Relaxed structures from a DFT study of an O vacancy near the interface of HfO2/SiO2 on Si(001)

They can include metastable forms and reference structures, such as a clean host or a free molecule. Learned potentials proposed many of the starting structures, and made any amorphous part.

A periodic cell (H4Hf33O129Si122, charge -2), relaxed in r2SCAN:
288
Lattice="10.8885 0 0 0 10.8885 0 1.0762 -0.3654 37.9438" pbc="T T T"
O 8.32 8.105 0.145
Si 3.765 3.617 0.345
Si 9.453 9.269 0.267
Si 1.849 1.98 0.418
Si 2.002 7.041 0.407
Si 4.111 9.39 0.441
Si 7.206 6.97 0.498
Si 7.482 1.807 0.598
Si 9.188 3.558 0.632
Si 2.872 0.136 1.59
Si 0.237 8.159 1.551
Si 8.479 0.02 1.715
Si 5.591 2.754 1.655
Si 2.981 5.396 1.727
Si 0.178 2.785 1.838
Si 8.303 5.382 1.797
Si 5.64 8.183 1.753
Si 4.279 1.368 3.039
Si 9.772 6.802 3.008
Si 1.54 9.581 2.961
Si 6.887 4.103 3.133
Si 1.533 4.178 3.14
Si 4.327 6.774 3.107
Si 7.043 9.564 3.06
Si 9.816 1.304 3.161
Si 2.907 8.2 4.337
Si 5.648 0.008 4.407
Si 2.919 2.745 4.395
Si 8.345 2.711 4.383
Si 8.405 8.165 4.375
Si 0.263 -0.042 4.484
Si 0.184 5.517 4.474
Si 5.635 5.469 4.531
Si 1.603 1.376 5.799
Si 7.005 1.373 5.77
Si 4.249 4.083 5.811
Si 9.702 4.089 5.769
Si 7.052 6.837 5.805
Si 1.571 6.875 5.774
Si 4.277 9.526 5.757
Si 9.741 9.502 5.791
Si 2.951 0.012 7.148
Si 8.368 0.004 7.1
Si 5.649 2.731 7.122
Si 11.088 2.734 7.117
Si 2.906 5.487 7.117
Si 5.654 8.189 7.13
Si 8.38 5.449 7.157
Si 0.21 8.17 7.159
Si 4.318 1.38 8.508
Si 9.712 1.367 8.472
Si 1.554 4.125 8.473
Si 6.995 4.083 8.497
Si 4.287 6.814 8.489
Si 9.741 6.811 8.524
Si 1.573 9.533 8.502
Si 7.027 9.551 8.488
Si 11.056 -0.012 9.817
Si 8.346 2.712 9.84
Si 2.952 2.79 9.805
Si 5.641 5.448 9.85
Si 2.952 8.184 9.848
Si 5.694 0.025 9.854
Si 11.094 5.448 9.87
Si 8.365 8.182 9.856
Si 1.566 1.389 11.058
Si 9.682 4.088 11.185
Si 1.583 6.824 11.208
Si 6.989 6.82 11.206
Si 4.357 9.536 11.191
Si 7.027 1.362 11.276
Si 4.309 4.105 11.258
Si 9.702 9.542 11.252
Si 2.967 0.092 12.378
Si 11.063 2.659 12.411
Si 8.339 5.466 12.55
Si 5.672 2.734 12.635
Si 2.963 5.516 12.59
Si 5.681 8.182 12.614
Si 11.106 8.181 12.561
Si 8.331 -0.037 12.68
Si 1.527 4.042 13.698
Si 1.669 9.615 13.731
Si 4.274 1.319 13.912
Si 9.788 1.33 13.912
Si 9.729 6.819 13.915
Si 7.012 4.127 14.006
Si 4.251 6.924 14.035
Si 7.003 9.481 14.14
Si 2.622 2.519 15.048
Si 10.931 5.183 15.05
Si 0.56 0.192 15.147
Si 8.727 2.978 15.162
Si 3.281 8.782 15.2
Si 5.09 10.404 15.213
Si 5.852 5.768 15.291
Si 8.239 7.846 15.441
O 1.568 1.397 15.615
O 9.84 4.089 15.683
O 7.058 6.767 15.771
H 0.828 5.809 16.14
O 3.06 3.328 16.4
O 8.167 2.205 16.501
H 5.364 -0.051 16.616
O 11.199 10.26 16.561
O 5.125 5.398 16.712
O 2.494 8.66 16.681
O 8.909 8.099 16.942
Si 1.287 9.371 17.521
Si 2.592 3.385 17.942
O 6.468 3.541 17.928
Si 7.861 2.718 17.998
O 10.032 5.921 17.997
O 1.067 3.979 18.078
Si 5.31 4.652 18.117
Si 9.789 7.515 18.178
O 11.226 8.256 18.221
O 9.222 3.474 18.504
O 2.683 1.907 18.573
O 3.821 4.22 18.633
Si 10.5 4.498 18.636
O 1.962 10.266 18.698
O 7.472 1.492 18.957
O 5.936 5.58 19.296
Si 2.073 0.767 19.523
O 9.012 7.751 19.622
O 0.573 1.29 19.898
O 6.674 10.074 19.981
Si 7.544 0.547 20.249
O 10.721 4.742 20.215
O 9.139 0.253 20.443
Si 6.383 5.191 20.805
O 2.935 0.596 20.879
Si 10.395 1.039 21.058
O 7.828 4.536 21.083
Si 9.201 7.994 21.216
Hf 6 8.803 21.309
O 5.283 4.16 21.444
O 6.381 6.661 21.514
O 7.09 1.216 21.64
O 10.37 8.954 21.593
O 3.255 5.762 21.679
Hf 9.72 4.471 21.823
O 10.031 2.423 21.901
O 4.145 8.236 21.873
O 7.86 8.571 22.047
O 9.323 6.584 22.074
O 2.848 3.153 22.177
Si 3.891 4.37 22.205
O 1.549 7.699 22.162
O 11.041 0.285 22.343
Si 3.016 7.194 22.377
O 5.414 10.271 22.572
Hf 3.153 1.046 22.797
O 11.288 4.817 23.15
Hf 0.694 9.242 23.129
Hf 7.582 6.643 23.332
O 2.586 9.962 23.284
Hf 6.596 0.855 23.532
O 4.924 1.965 23.565
O 1.584 1.82 23.74
O 6.465 5.018 23.828
O 3.845 4.6 23.865
Hf 10.434 1.548 23.963
O 8.411 1.997 24.006
O 8.855 4.876 23.955
O 5.881 7.625 24.039
O 3.349 7.217 24.051
Hf 4.439 9.213 24.133
Hf 1.845 3.831 24.183
Hf 10.427 6.041 24.736
O 11.459 7.839 24.666
O 10.638 10.611 24.742
O 8.727 7.464 24.787
O 6.214 10.157 24.899
O 3.715 0.346 25.047
Hf 7.494 3.615 25.017
Hf 5.039 5.939 24.994
O 10.993 3.082 25.265
O 6.579 1.687 25.542
O 1.378 5.493 25.467
Hf 4.526 2.212 25.692
O 2.701 3.029 25.92
O 5.583 4.029 25.949
Hf 2.152 7.33 26.019
O 3.715 8.778 26.035
O 6.695 6.293 26.329
O 3.755 6.036 26.516
O 8.594 9.789 26.526
O 9.791 6.012 26.612
Hf 6.791 -0.226 26.763
Hf 8.294 7.611 26.785
Hf 10.514 10.43 26.797
O 1.453 0.787 26.862
O 7.993 3.774 26.908
O 1.279 9.133 26.873
Hf 3.027 10.49 26.904
O 9.923 1.465 27.042
Hf 0.938 2.726 27.166
O 4.709 0.912 27.349
O 6.506 8.823 27.568
Hf 6.507 4.933 27.898
O 9.973 7.967 28.017
O 1.94 6.918 28.075
O 7.268 1.15 28.197
O 10.385 3.93 28.206
O 2.231 3.813 28.331
Hf 8.871 2.51 28.38
O 4.89 3.723 28.497
Hf 3.385 5.485 28.507
O 8.023 6.19 28.552
Hf 9.955 5.871 28.75
O 5.223 6.42 28.854
O 2.769 9.739 28.875
O 10.619 10.349 28.881
Hf 0.835 8.527 28.981
Hf 5.589 1.899 29.19
O 0.923 1.886 29.358
O 7.296 3.487 29.404
Hf 5.76 8.354 29.394
O 5.405 10.51 29.664
O 3.719 1.527 29.892
O 11.062 6.954 30.113
Hf 2.354 2.994 30.208
O 9.277 1.895 30.274
O 2.888 5.139 30.39
O 7.374 8.224 30.376
Hf 3.6 10.386 30.531
Hf 10.899 0.505 30.589
O 9.539 4.676 30.743
O 4.402 8.497 30.899
O 0.922 9.375 30.891
O 5.851 2.509 31.236
Hf 7.925 3.254 31.399
O 1.937 0.872 31.617
O 1.054 3.697 31.669
Si 7.708 8.413 31.946
Si 10.573 4.515 31.966
O 3.512 3.404 32.068
O 7.066 4.942 32.07
Hf 11.163 7.883 32.15
O 9.17 7.849 32.195
O 9.88 0.1 32.274
O 2.392 7.227 32.266
O 7.462 9.96 32.326
Si 4.834 2.61 32.514
Hf 2.513 5.199 32.477
O 7.81 1.711 32.623
O 11.234 5.828 32.623
O 3.199 9.849 32.709
O 6.5 7.598 32.763
Si 8.412 0.255 32.931
O 4.247 1.126 32.868
O 4.72 5.957 32.947
Si 2.732 0.485 33.01
Hf 4.051 7.968 32.972
O 9.749 3.606 33.066
Si 6.371 5.944 33.097
O 5.461 3.32 33.844
O 11.175 8.738 33.931
O 1.905 0.767 34.335
O 2.437 5.223 34.431
O 7.177 5.836 34.508
O 8.285 0.073 34.552
Si 9.973 3.449 34.735
O 3.408 7.636 34.82
O 11.5 2.887 35.052
O 3.481 2.541 35.215
O 8.775 2.519 35.248
O 9.242 7.476 35.225
O 9.63 4.927 35.273
Si 1.96 1.979 35.439
Si 5.102 2.764 35.361
Si 10.736 8.155 35.369
O 6.2 1.547 35.477
Si 8.475 6.07 35.483
Si 2.433 6.475 35.461
Si 7.815 1.24 35.572
O 11.807 6.993 35.71
O 10.797 9.236 36.602
O 5.279 3.658 36.696
O 2 1.408 36.941
O 2.856 5.914 36.917
O 7.848 5.997 36.972
O 8.143 0.796 37.071
H 5.831 9.552 37.147
H 10.692 3.614 37.222
O 4.097 7.884 37.92

A periodic cell (H4Hf33O129Si122, charge -2), relaxed in r2SCAN:
288
Lattice="10.8885 0 0 0 10.8885 0 1.0762 -0.3654 37.9438" pbc="T T T"
O 8.41 8.174 0.17
Si 4.876 4.614 0.266
Si 9.574 9.378 0.282
Si 0.69 0.81 0.381
Si 2.037 7.008 0.428
Si 7.26 7.043 0.459
Si 4.08 9.399 0.455
Si 7.481 1.799 0.631
Si 9.181 3.537 0.637
Si 2.769 0.137 1.531
Si 5.608 2.807 1.634
Si 0.258 8.142 1.562
Si 8.457 -0.005 1.746
Si 3.089 5.337 1.666
Si 5.643 8.182 1.73
Si 0.115 2.611 1.792
Si 8.3 5.396 1.754
Si 4.256 1.36 2.937
Si 1.551 4.076 2.977
Si 9.789 6.768 2.983
Si 1.556 9.556 2.976
Si 6.923 4.095 3.129
Si 4.309 6.78 3.086
Si 7.001 9.558 3.064
Si 9.724 1.308 3.227
Si 2.916 2.712 4.344
Si 5.592 0.014 4.375
Si 0.216 5.421 4.381
Si 8.396 8.143 4.357
Si 2.909 8.183 4.369
Si 8.31 2.715 4.467
Si 5.63 5.462 4.499
Si 0.236 10.829 4.472
Si 1.552 6.806 5.735
Si 6.944 1.344 5.78
Si 1.595 1.357 5.772
Si 4.238 4.065 5.77
Si 9.729 4.084 5.773
Si 7.044 6.817 5.792
Si 4.275 9.526 5.766
Si 9.727 9.48 5.781
Si 8.349 -0.018 7.098
Si 0.208 2.712 7.124
Si 5.609 2.717 7.131
Si 2.901 5.456 7.11
Si 11.085 8.126 7.135
Si 5.655 8.173 7.133
Si 2.933 0.002 7.153
Si 8.38 5.438 7.157
Si 9.706 1.344 8.464
Si 4.293 1.367 8.521
Si 1.556 4.103 8.482
Si 6.984 4.066 8.488
Si 4.283 6.789 8.48
Si 9.732 6.796 8.53
Si 1.554 9.503 8.483
Si 7.019 9.533 8.498
Si 11.045 -0.041 9.818
Si 8.336 2.692 9.843
Si 2.941 2.772 9.839
Si 2.941 8.163 9.848
Si 5.683 0.013 9.863
Si 5.635 5.429 9.855
Si 11.09 5.431 9.877
Si 8.359 8.167 9.875
Si 1.548 1.362 11.071
Si 9.675 4.07 11.19
Si 1.576 6.808 11.217
Si 6.977 6.802 11.218
Si 4.341 9.523 11.194
Si 7.018 1.347 11.285
Si 4.308 4.092 11.275
Si 9.697 9.525 11.268
Si 2.956 0.072 12.405
Si 11.052 2.642 12.433
Si 8.331 5.449 12.573
Si 2.956 5.503 12.609
Si 5.671 8.171 12.631
Si 11.103 8.165 12.583
Si 8.323 -0.048 12.7
Si 5.67 2.717 12.661
Si 1.52 4.027 13.716
Si 1.66 9.597 13.763
Si 4.273 1.3 13.935
Si 9.779 1.316 13.937
Si 9.726 6.803 13.935
Si 7.008 4.11 14.034
Si 4.246 6.908 14.054
Si 6.994 9.472 14.159
Si 2.62 2.507 15.07
Si 10.93 5.171 15.076
Si 0.555 0.182 15.178
Si 8.726 2.964 15.193
Si 3.276 8.764 15.232
Si 5.088 10.39 15.249
Si 5.849 5.761 15.313
Si 8.235 7.837 15.461
O 1.566 1.387 15.642
O 9.839 4.077 15.708
O 7.057 6.756 15.797
H 0.831 5.798 16.163
O 3.061 3.326 16.415
O 8.176 2.192 16.535
O 11.198 10.254 16.594
H 5.357 -0.068 16.654
O 5.109 5.405 16.731
O 2.493 8.652 16.715
O 8.909 8.098 16.958
Si 1.286 9.364 17.551
O 6.482 3.564 17.93
Si 7.865 2.727 18.023
Si 2.597 3.382 17.957
O 10.029 5.919 18.009
O 1.073 3.978 18.094
Si 5.312 4.66 18.134
Si 9.786 7.512 18.195
O 11.225 8.249 18.248
O 9.23 3.474 18.53
O 2.688 1.901 18.581
O 3.828 4.212 18.652
Si 10.507 4.501 18.653
O 1.961 10.26 18.726
O 7.453 1.513 18.986
O 5.938 5.595 19.306
Si 2.075 0.769 19.537
O 9.006 7.757 19.634
O 0.578 1.301 19.909
O 6.678 10.087 20.001
O 10.737 4.758 20.227
Si 7.543 0.562 20.27
O 9.14 0.276 20.456
Si 6.397 5.21 20.812
O 2.94 0.601 20.89
Si 10.4 1.056 21.071
O 7.842 4.553 21.084
Si 9.211 8.012 21.225
Hf 6.011 8.818 21.331
O 5.298 4.177 21.451
O 6.4 6.684 21.516
O 10.383 8.971 21.588
O 7.09 1.229 21.662
O 3.266 5.779 21.669
Hf 9.732 4.487 21.834
O 10.042 2.44 21.913
O 4.154 8.253 21.867
O 9.337 6.602 22.081
O 7.876 8.593 22.064
O 2.866 3.164 22.179
Si 3.901 4.388 22.202
O 1.559 7.713 22.16
O 11.048 0.3 22.352
Si 3.026 7.209 22.373
O 5.399 10.303 22.587
Hf 3.165 1.055 22.802
Hf 0.702 9.255 23.134
O 11.307 4.835 23.151
Hf 7.603 6.664 23.34
O 2.594 9.973 23.295
Hf 6.592 0.873 23.55
O 4.921 1.987 23.591
O 1.602 1.831 23.739
O 6.486 5.037 23.816
O 3.851 4.629 23.857
Hf 10.448 1.559 23.979
O 8.423 2.005 24.013
O 8.875 4.892 23.957
O 3.366 7.237 24.046
O 5.895 7.648 24.033
Hf 4.449 9.223 24.139
Hf 1.858 3.848 24.183
Hf 10.446 6.056 24.744
O 11.478 7.85 24.667
O 10.646 10.616 24.741
O 8.749 7.481 24.791
O 6.236 10.173 24.901
Hf 7.515 3.633 25.016
Hf 5.058 5.95 24.986
O 3.733 0.359 25.051
O 11.018 3.096 25.265
O 1.399 5.504 25.47
O 6.598 1.697 25.552
Hf 4.56 2.221 25.732
O 2.735 3.03 25.902
O 5.602 4.035 25.921
Hf 2.177 7.339 26.02
O 3.734 8.797 26.037
O 6.72 6.295 26.316
O 3.78 6.046 26.505
O 8.611 9.799 26.529
O 9.809 6.023 26.612
Hf 6.822 -0.217 26.774
O 1.47 0.796 26.837
Hf 8.315 7.616 26.793
Hf 10.532 10.439 26.804
O 8.016 3.788 26.9
O 1.299 9.143 26.868
Hf 3.031 10.496 26.915
O 9.937 1.475 27.029
Hf 0.96 2.736 27.178
O 4.715 0.9 27.344
O 6.503 8.838 27.552
Hf 6.533 4.943 27.898
O 9.991 7.98 28.015
O 1.985 6.939 28.072
O 7.288 1.165 28.192
O 10.409 3.943 28.192
O 2.264 3.821 28.316
Hf 8.898 2.522 28.384
O 4.932 3.694 28.441
Hf 3.406 5.496 28.507
O 8.039 6.213 28.544
Hf 9.973 5.878 28.766
O 5.253 6.413 28.846
O 2.789 9.763 28.869
O 10.637 10.362 28.873
Hf 0.854 8.537 28.985
Hf 5.626 1.914 29.225
O 0.944 1.897 29.322
O 7.326 3.504 29.399
Hf 5.787 8.359 29.397
O 5.444 10.526 29.658
O 3.748 1.544 29.868
O 11.107 6.951 30.091
Hf 2.372 2.997 30.208
O 9.308 1.916 30.264
O 2.934 5.126 30.38
O 7.414 8.262 30.353
Hf 3.638 10.402 30.527
Hf 10.924 0.518 30.591
O 9.563 4.712 30.712
O 4.418 8.506 30.869
O 0.926 9.386 30.88
O 5.861 2.547 31.235
Hf 7.953 3.28 31.412
O 1.968 0.883 31.562
O 1.06 3.709 31.641
Si 10.589 4.537 31.946
Si 7.744 8.436 31.93
O 7.071 4.963 32.03
O 3.509 3.393 32.072
O 2.421 7.232 32.25
O 9.207 7.866 32.158
Hf 11.201 7.902 32.168
O 9.9 0.14 32.268
O 7.5 9.977 32.32
Si 4.845 2.62 32.527
Hf 2.534 5.204 32.487
O 7.812 1.723 32.597
O 11.26 5.84 32.61
O 6.519 7.621 32.717
O 3.207 9.859 32.672
O 4.28 1.114 32.816
Si 8.432 0.281 32.939
O 4.745 5.975 32.925
Si 2.755 0.503 32.972
O 9.734 3.632 33.022
Hf 4.071 7.978 32.977
Si 6.396 5.969 33.07
O 5.43 3.318 33.862
O 11.248 8.806 33.9
O 1.918 0.841 34.255
O 2.477 5.243 34.423
O 7.235 5.874 34.45
O 8.293 0.116 34.551
Si 9.988 3.482 34.715
O 3.447 7.644 34.809
O 11.522 2.943 34.984
O 9.306 7.537 35.09
O 8.781 2.561 35.218
O 9.673 4.976 35.214
Si 10.781 8.217 35.344
Si 1.939 1.982 35.44
O 3.495 2.517 35.362
Si 5.12 2.809 35.428
Si 8.543 6.146 35.41
O 6.214 1.579 35.507
Si 2.459 6.491 35.469
Si 7.829 1.281 35.589
O 11.839 7.033 35.654
O 5.421 3.819 36.619
O 10.814 9.276 36.567
O 1.746 1.28 36.836
O 2.849 5.918 36.917
O 7.944 6.161 36.885
O 8.188 0.827 37.071
H 10.677 3.54 37.205
H 5.814 9.569 37.168
O 4.107 7.862 37.912

A periodic cell (H4Hf33O129Si122, charge -1, net moment 1 μB), relaxed in r2SCAN:
288
Lattice="10.8885 0 0 0 10.8885 0 1.0762 -0.3654 37.9438" pbc="T T T"
O 8.282 8.082 0.185
Si 4.891 4.638 0.268
Si 9.437 9.224 0.277
Si 2.022 6.988 0.402
Si 4.085 9.363 0.42
Si 0.975 1.122 0.477
Si 7.124 6.92 0.453
Si 7.473 1.786 0.608
Si 9.144 3.551 0.619
Si 0.235 8.108 1.54
Si 2.835 0.084 1.577
Si 5.614 2.812 1.617
Si 8.457 -0.012 1.721
Si 3.088 5.347 1.658
Si 5.61 8.16 1.74
Si 8.265 5.378 1.771
Si 0.059 2.716 1.857
Si 4.271 1.39 2.953
Si 1.566 4.119 3.011
Si 9.762 6.761 2.984
Si 1.52 9.533 2.969
Si 6.997 9.546 3.044
Si 6.911 4.072 3.149
Si 4.284 6.776 3.107
Si 9.719 1.284 3.222
Si 5.596 0.008 4.37
Si 2.906 2.716 4.359
Si 0.199 5.439 4.4
Si 8.381 8.14 4.357
Si 2.888 8.18 4.377
Si 8.308 2.698 4.471
Si 5.619 5.455 4.506
Si 0.233 10.822 4.475
Si 6.939 1.338 5.786
Si 1.587 1.352 5.776
Si 4.23 4.066 5.783
Si 9.72 4.077 5.776
Si 1.538 6.814 5.753
Si 7.033 6.812 5.793
Si 4.265 9.525 5.76
Si 9.714 9.476 5.78
Si 8.34 -0.024 7.104
Si 5.603 2.714 7.136
Si 11.088 2.709 7.127
Si 2.889 5.456 7.119
Si 11.07 8.131 7.146
Si 5.644 8.17 7.131
Si 2.93 0 7.154
Si 8.371 5.434 7.157
Si 9.697 1.342 8.468
Si 4.287 1.364 8.524
Si 1.546 4.1 8.486
Si 6.977 4.064 8.49
Si 4.274 6.79 8.483
Si 9.721 6.792 8.533
Si 1.547 9.505 8.487
Si 7.009 9.527 8.499
Si 11.038 -0.04 9.822
Si 8.329 2.691 9.846
Si 2.934 2.771 9.84
Si 5.675 0.01 9.865
Si 5.628 5.429 9.856
Si 11.08 5.428 9.88
Si 2.933 8.163 9.85
Si 8.349 8.162 9.878
Si 1.542 1.362 11.072
Si 9.666 4.068 11.193
Si 1.568 6.807 11.217
Si 6.969 6.799 11.222
Si 4.334 9.521 11.195
Si 7.011 1.344 11.286
Si 4.301 4.091 11.275
Si 9.689 9.523 11.268
Si 2.949 0.071 12.405
Si 11.045 2.641 12.434
Si 8.323 5.447 12.576
Si 2.95 5.503 12.608
Si 5.663 8.169 12.632
Si 11.096 8.163 12.582
Si 8.316 -0.05 12.699
Si 5.664 2.716 12.66
Si 1.515 4.027 13.713
Si 1.653 9.596 13.759
Si 4.266 1.299 13.934
Si 9.773 1.313 13.935
Si 9.719 6.802 13.934
Si 7 4.108 14.036
Si 4.239 6.907 14.054
Si 6.988 9.471 14.158
Si 2.615 2.508 15.07
Si 10.926 5.172 15.075
Si 0.549 0.18 15.177
Si 8.72 2.96 15.193
Si 3.269 8.763 15.23
Si 5.082 10.389 15.247
Si 5.841 5.759 15.315
Si 8.231 7.836 15.463
O 1.558 1.387 15.631
O 9.834 4.076 15.695
O 7.052 6.755 15.784
H 0.829 5.8 16.157
O 3.056 3.329 16.408
O 8.174 2.186 16.531
H 5.353 -0.067 16.649
O 11.192 10.25 16.587
O 5.1 5.41 16.73
O 2.486 8.651 16.707
O 8.905 8.096 16.954
Si 1.281 9.363 17.55
O 6.481 3.567 17.908
Si 7.861 2.727 18.019
Si 2.594 3.382 17.955
O 10.026 5.916 17.998
O 1.07 3.978 18.085
Si 5.31 4.659 18.131
Si 9.782 7.508 18.194
O 11.221 8.246 18.241
O 9.228 3.474 18.52
O 2.685 1.897 18.568
O 3.826 4.21 18.647
Si 10.504 4.5 18.649
O 1.959 10.261 18.718
O 7.443 1.519 18.984
O 5.94 5.591 19.302
Si 2.074 0.769 19.532
O 9.003 7.752 19.631
O 0.578 1.302 19.903
O 6.678 10.088 19.995
O 10.736 4.76 20.221
Si 7.542 0.563 20.265
O 9.14 0.279 20.443
Si 6.399 5.209 20.81
O 2.942 0.601 20.882
Si 10.399 1.056 21.064
O 7.844 4.553 21.08
Si 9.211 8.011 21.222
Hf 6.013 8.819 21.326
O 5.301 4.175 21.447
O 6.4 6.683 21.512
O 10.385 8.971 21.579
O 7.093 1.229 21.659
O 3.269 5.779 21.666
Hf 9.732 4.487 21.83
O 10.042 2.441 21.908
O 4.157 8.254 21.873
O 9.339 6.602 22.08
O 7.876 8.593 22.06
O 2.867 3.164 22.175
Si 3.904 4.388 22.199
O 1.562 7.714 22.156
O 11.045 0.299 22.346
Si 3.028 7.207 22.371
O 5.401 10.304 22.583
Hf 3.166 1.055 22.794
O 11.308 4.835 23.147
Hf 0.704 9.254 23.126
Hf 7.602 6.663 23.336
O 2.595 9.976 23.291
Hf 6.593 0.872 23.545
O 4.921 1.986 23.587
O 1.604 1.832 23.735
O 6.487 5.035 23.817
O 3.855 4.627 23.855
Hf 10.45 1.56 23.971
O 8.425 2.005 24.011
O 8.876 4.89 23.954
O 3.365 7.234 24.045
O 5.896 7.645 24.033
Hf 4.45 9.22 24.132
Hf 1.86 3.848 24.176
Hf 10.447 6.055 24.737
O 11.478 7.851 24.662
O 10.651 10.62 24.739
O 8.749 7.479 24.789
O 6.237 10.171 24.896
Hf 7.518 3.632 25.012
Hf 5.059 5.95 24.984
O 3.734 0.359 25.051
O 11.019 3.097 25.262
O 6.598 1.697 25.55
O 1.399 5.504 25.466
Hf 4.56 2.224 25.725
O 2.735 3.032 25.899
O 5.604 4.036 25.926
Hf 2.174 7.34 26.012
O 3.734 8.796 26.031
O 6.721 6.297 26.319
O 3.779 6.049 26.504
O 8.616 9.796 26.527
O 9.811 6.023 26.61
Hf 6.829 -0.218 26.765
O 1.474 0.798 26.846
Hf 8.319 7.613 26.787
Hf 10.537 10.44 26.798
O 8.018 3.787 26.899
O 1.301 9.144 26.866
Hf 3.037 10.498 26.907
O 9.943 1.475 27.029
Hf 0.963 2.739 27.167
O 4.712 0.909 27.347
O 6.504 8.841 27.552
Hf 6.534 4.943 27.896
O 9.996 7.978 28.015
O 1.972 6.933 28.068
O 7.288 1.16 28.191
O 10.411 3.942 28.196
O 2.266 3.821 28.316
Hf 8.899 2.522 28.374
O 4.931 3.696 28.451
Hf 3.406 5.499 28.494
O 8.047 6.205 28.547
Hf 9.98 5.883 28.759
O 5.252 6.418 28.844
O 2.794 9.752 28.863
O 10.642 10.363 28.876
Hf 0.859 8.54 28.98
Hf 5.624 1.908 29.217
O 0.952 1.899 29.338
O 7.327 3.499 29.395
Hf 5.787 8.363 29.392
O 5.434 10.522 29.658
O 3.75 1.539 29.883
O 11.1 6.967 30.105
Hf 2.383 3.003 30.205
O 9.307 1.914 30.263
O 7.417 8.265 30.348
O 2.934 5.14 30.374
Hf 3.626 10.396 30.522
Hf 10.929 0.523 30.588
O 9.571 4.705 30.726
O 4.42 8.507 30.878
O 0.953 9.396 30.882
O 5.875 2.536 31.237
Hf 7.96 3.28 31.392
O 1.975 0.892 31.593
O 1.08 3.723 31.648
Si 7.745 8.453 31.922
Si 10.604 4.543 31.954
O 7.07 4.97 31.993
O 3.53 3.409 32.067
O 9.209 7.893 32.172
Hf 11.203 7.913 32.158
O 9.907 0.138 32.271
O 2.424 7.249 32.258
O 7.494 9.995 32.308
Si 4.863 2.635 32.525
Hf 2.548 5.22 32.463
O 7.833 1.745 32.616
O 11.264 5.854 32.613
O 6.524 7.632 32.715
O 3.231 9.873 32.693
Si 8.436 0.289 32.928
O 4.295 1.142 32.863
O 4.751 5.983 32.911
Si 2.779 0.516 32.987
O 9.774 3.629 33.045
Si 6.403 5.974 33.037
Hf 4.083 7.989 32.969
O 5.452 3.348 33.859
O 11.252 8.801 33.92
O 1.966 0.85 34.298
O 2.481 5.231 34.411
O 7.261 5.858 34.407
O 8.294 0.112 34.544
Si 10.018 3.48 34.72
O 3.461 7.634 34.814
O 11.553 2.946 35.033
O 9.31 7.522 35.122
O 8.828 2.547 35.247
O 9.692 4.966 35.238
Si 10.791 8.192 35.345
Si 1.99 2.016 35.445
O 3.533 2.566 35.403
Si 5.161 2.854 35.422
Si 8.542 6.122 35.391
Si 2.474 6.476 35.45
O 6.239 1.614 35.519
Si 7.847 1.281 35.576
O 11.856 7.022 35.675
O 5.479 3.867 36.616
O 10.799 9.22 36.619
O 7.888 6.102 36.848
O 1.836 1.308 36.871
O 2.86 5.887 36.902
O 8.187 0.801 37.061
H 5.809 9.548 37.139
H 10.706 3.566 37.217
O 4.072 7.864 37.899
